Relaxed structures from a DFT study of interstitial Cl in amorphous In-Ga-Zn oxide (In:Ga:Zn = 1:1:4)

They can include metastable forms and reference structures, such as a clean host or a free molecule. Learned potentials proposed many of the starting structures, and made any amorphous part.

A periodic cell (ClGa12In12O84Zn48, charge -1), relaxed in r2SCAN:
157
Lattice="12.5053 0 0 0 12.5053 0 0 0 12.5053" pbc="T T T"
O 0.438 7.903 0.057
O 1.238 1.824 0.314
Zn 11.053 7.438 0.337
Ga 3.677 5.187 0.626
In 7.792 5.5 0.556
O 9.896 5.734 0.587
Zn 3.504 8.508 0.57
O 5.369 11.031 0.567
O 10.583 12.331 0.717
O 5.455 8.056 0.775
Zn 6.735 9.63 0.791
O 1.768 5.244 1.036
O 6.04 2.756 1.117
Ga 7.507 1.656 1.213
In 10.915 1.853 1.239
Cl 9.934 9.509 1.177
O 0.524 11.142 1.207
Zn 1.239 3.426 1.421
Zn 0.837 9.273 1.375
Zn 1.45 0.334 1.625
O 8.997 2.627 1.676
O 3.29 0.549 2.149
O 2.376 8.283 2.146
O 11.843 3.569 2.168
Zn 10.71 5.128 2.286
Zn 1.166 6.627 2.281
O 11.72 6.807 2.29
In 5.116 12.103 2.255
O 4.289 5.228 2.417
O 7.065 5.883 2.429
Zn 5.918 4.094 2.515
Zn 5.452 6.996 2.458
O 7.03 0.548 2.674
O 12.317 0.861 2.728
O 7.073 9.712 2.667
In 11.404 11.403 2.691
O 12.131 9.379 3.319
O 1.92 3.2 3.377
Zn 8.822 3.218 3.585
Ga 11.029 7.878 3.622
Zn 2.963 1.568 3.78
O 9.198 8.008 3.789
Ga 8.513 9.729 3.823
O 9.634 11.203 3.817
O 9.595 4.967 3.884
In 12.387 2.718 3.992
O 6.932 3.329 3.961
Zn 3.061 4.728 3.968
Zn 8.173 6.312 3.994
Zn 2.957 8.111 4.004
Zn 8.673 0.327 4.087
O 4.917 7.892 4.111
Zn 6.211 1.518 4.246
O 9.976 1.779 4.163
O 1.848 6.372 4.199
Zn 5.835 9.598 4.201
O 5.103 11.389 4.193
O 4.526 2.249 4.683
Zn 0.624 9.679 4.975
O 11.393 6.871 5.135
O 2.461 0.288 5.216
O 2.578 9.589 5.221
Zn 3.58 11.248 5.341
O 12.268 11.37 5.349
O 7.457 9.947 5.406
Zn 5.881 4.051 5.464
O 12.247 4.406 5.457
O 6.922 5.802 5.463
O 7.382 0.688 5.593
O 4.182 5.145 5.567
Ga 0.588 6.205 5.574
Zn 10.319 4.991 5.724
O 12.38 1.764 5.822
Zn 5.186 6.906 5.821
Ga 0.836 0.196 6.045
Zn 10.435 1.739 6.05
O 0.67 8.184 6.314
O 9.945 9.305 6.39
Zn 4.137 1.926 6.516
Zn 10.669 11.105 6.459
In 6.597 11.577 6.63
O 9.404 3.279 6.765
Zn 11.227 7.966 6.793
O 4.745 10.631 6.946
O 2.424 2.949 6.98
Zn 0.471 3.353 7.03
O 9.741 0.255 7.081
O 5.989 2.898 7.062
Zn 3.062 4.761 7.1
Ga 7.686 6.1 7.122
O 9.515 6.222 7.068
O 6.925 7.805 7.178
Ga 8.33 9.024 7.153
O 1.263 5.666 7.292
In 2.381 8.826 7.287
In 7.859 1.853 7.438
O 4.174 7.734 7.358
O 1.053 0.264 7.845
O 4.034 0.854 8.126
O 7.334 10.253 8.108
O 11.358 10.849 8.32
Zn 2.246 1.617 8.432
In 5.579 9.046 8.413
O 6.859 0.303 8.53
O 6.992 5.208 8.536
Zn 3.814 11.498 8.485
Zn 10.156 3.568 8.576
O 11.993 3.032 8.657
Zn 5.574 3.9 8.682
O 11.75 7.515 8.69
O 2.3 10.351 8.723
O 3.875 4.866 8.924
Ga 0.752 6.451 8.915
Zn 10.011 6.689 8.985
O 8.971 8.397 9.018
In 10.341 0.188 9.101
Zn 0.583 11.435 9.106
Zn 3.823 6.77 9.167
O 9.109 1.975 9.284
O 2.079 7.716 9.263
Zn 5.311 0.975 9.625
O 9.856 5.025 9.83
In 10.912 9.425 9.761
O 5.246 10.773 9.841
Zn 7.38 11.212 9.826
O 5.221 7.747 10.023
O 2.061 2.384 10.153
O 6.054 2.695 10.171
Zn 7.883 5.224 10.158
Zn 2.672 4.216 10.314
O 9.368 11.28 10.288
O 12.017 0.344 10.413
O 1.023 5.327 10.36
Zn 1.856 9.295 10.478
In 0.052 2.359 10.576
O 0.137 10.217 10.709
Zn 7.94 2.156 10.802
Ga 8.442 8.4 10.881
O 4.114 0.408 11.14
O 10.227 8.032 11.18
O 7.497 6.875 11.387
Ga 4.417 11.124 11.496
O 8.094 3.976 11.643
O 7.585 9.867 11.562
Zn 10.133 4.41 11.661
Ga 5.497 7.044 11.675
O 3.075 9.895 11.824
Zn 2.936 1.705 11.874
O 11.136 2.866 11.922
Zn 5.547 3.394 11.874
Zn 1.416 6.441 11.888
O 3.558 3.663 12.037
O 3.45 6.728 12.029
Zn 12.092 11.624 12.002
O 7.814 0.746 12.143
Zn 9.039 11.71 12.154
O 5.645 5.333 12.435

A periodic cell (ClGa12In12O84Zn48, charge -1), relaxed in HSE06:
157
Lattice="12.5053 0 0 0 12.5053 0 0 0 12.5053" pbc="T T T"
O 0.421 7.875 0.093
O 1.252 1.807 0.353
Zn 11.035 7.436 0.358
In 7.789 5.505 0.544
Ga 3.676 5.19 0.613
O 9.886 5.73 0.596
Zn 3.498 8.508 0.551
O 5.367 11.043 0.561
O 10.614 12.365 0.714
O 5.446 8.054 0.762
Zn 6.724 9.63 0.78
O 1.774 5.238 1.035
O 6.059 2.77 1.112
Ga 7.511 1.664 1.227
In 10.938 1.873 1.241
Cl 9.926 9.551 1.157
O 0.519 11.143 1.203
Zn 1.243 3.421 1.435
Zn 0.823 9.275 1.377
Zn 1.452 0.328 1.653
O 9.017 2.603 1.689
O 2.373 8.295 2.131
O 3.29 0.526 2.189
O 11.846 3.567 2.193
In 5.111 12.1 2.247
Zn 10.71 5.129 2.294
Zn 1.158 6.638 2.26
O 11.709 6.812 2.311
O 4.289 5.225 2.4
O 7.07 5.881 2.409
Zn 5.453 6.99 2.439
Zn 5.924 4.098 2.508
In 11.382 11.407 2.645
O 7.008 0.554 2.672
O 12.301 0.852 2.743
O 7.09 9.696 2.656
O 12.116 9.399 3.324
O 1.917 3.187 3.393
Zn 8.823 3.214 3.594
Ga 11.03 7.89 3.635
Zn 2.974 1.561 3.807
O 9.204 8.014 3.783
Ga 8.517 9.731 3.82
O 9.636 11.204 3.79
O 9.587 4.969 3.887
In 12.393 2.709 3.998
O 6.927 3.329 3.96
Zn 3.055 4.737 3.951
Zn 8.168 6.313 3.984
Zn 2.964 8.117 3.981
Zn 8.675 0.318 4.1
O 4.921 7.888 4.094
O 9.961 1.774 4.187
O 1.843 6.377 4.184
Zn 5.854 9.595 4.189
O 5.087 11.363 4.154
Zn 6.222 1.515 4.261
O 4.537 2.235 4.704
Zn 0.635 9.7 4.966
O 11.402 6.886 5.148
O 2.586 9.587 5.208
O 2.466 0.289 5.257
Zn 3.589 11.246 5.324
O 12.248 4.411 5.448
O 7.465 9.953 5.401
O 12.291 11.364 5.42
Zn 5.879 4.04 5.469
O 6.913 5.805 5.464
O 7.378 0.665 5.609
O 4.174 5.134 5.56
Ga 0.593 6.209 5.561
Zn 10.329 5.005 5.711
O 12.376 1.768 5.818
Zn 5.175 6.891 5.795
Ga 0.841 0.21 6.076
Zn 10.429 1.733 6.066
O 0.69 8.193 6.305
O 9.946 9.3 6.398
Zn 4.13 1.929 6.534
Zn 10.677 11.097 6.484
In 6.628 11.553 6.649
O 9.37 3.25 6.779
Zn 11.265 7.999 6.795
O 4.773 10.63 6.937
O 2.417 2.95 7.003
Zn 0.468 3.356 7.021
O 9.746 0.241 7.096
O 5.993 2.893 7.073
Zn 3.057 4.759 7.098
Ga 7.678 6.091 7.119
O 9.503 6.196 7.063
O 6.946 7.802 7.189
Ga 8.354 9.004 7.188
O 1.269 5.684 7.274
O 4.187 7.745 7.342
In 2.399 8.827 7.26
In 7.847 1.837 7.445
O 1.016 0.306 7.876
O 4.028 0.851 8.142
O 7.341 10.23 8.123
In 5.589 9.033 8.402
O 11.324 10.824 8.359
O 6.864 0.286 8.529
Zn 2.255 1.618 8.456
O 6.992 5.21 8.537
Zn 3.834 11.486 8.469
O 11.979 3.083 8.648
Zn 10.126 3.557 8.576
Zn 5.579 3.904 8.688
O 11.761 7.518 8.691
O 2.288 10.364 8.665
O 3.872 4.868 8.919
Ga 0.773 6.469 8.896
Zn 10.033 6.667 8.948
O 8.997 8.378 9.023
In 10.295 0.151 9.114
Zn 3.831 6.774 9.15
Zn 0.559 11.432 9.082
O 2.095 7.735 9.231
O 9.103 1.952 9.293
Zn 5.314 0.974 9.626
O 9.845 5.025 9.83
In 10.935 9.397 9.791
O 5.226 10.764 9.833
Zn 7.362 11.167 9.857
O 5.23 7.741 10.009
O 2.015 2.394 10.17
O 6.053 2.694 10.175
Zn 7.883 5.228 10.16
Zn 2.659 4.218 10.308
O 1.038 5.361 10.341
O 9.348 11.269 10.323
O 11.969 0.353 10.406
Zn 1.892 9.333 10.426
In 0.006 2.355 10.526
O 0.156 10.219 10.7
Zn 7.93 2.161 10.807
Ga 8.442 8.385 10.87
O 4.105 0.411 11.142
O 10.221 8.049 11.2
O 7.5 6.864 11.383
O 7.526 9.812 11.52
Ga 4.417 11.133 11.493
O 8.098 3.978 11.651
Zn 10.13 4.411 11.661
Ga 5.5 7.05 11.666
O 3.081 9.901 11.807
Zn 2.915 1.713 11.866
O 11.185 2.901 11.941
Zn 5.543 3.402 11.877
Zn 1.415 6.44 11.89
O 3.56 3.67 12.026
O 3.449 6.728 12.021
Zn 12.119 11.636 11.99
O 7.813 0.759 12.159
Zn 9.075 11.777 12.162
O 5.645 5.344 12.425
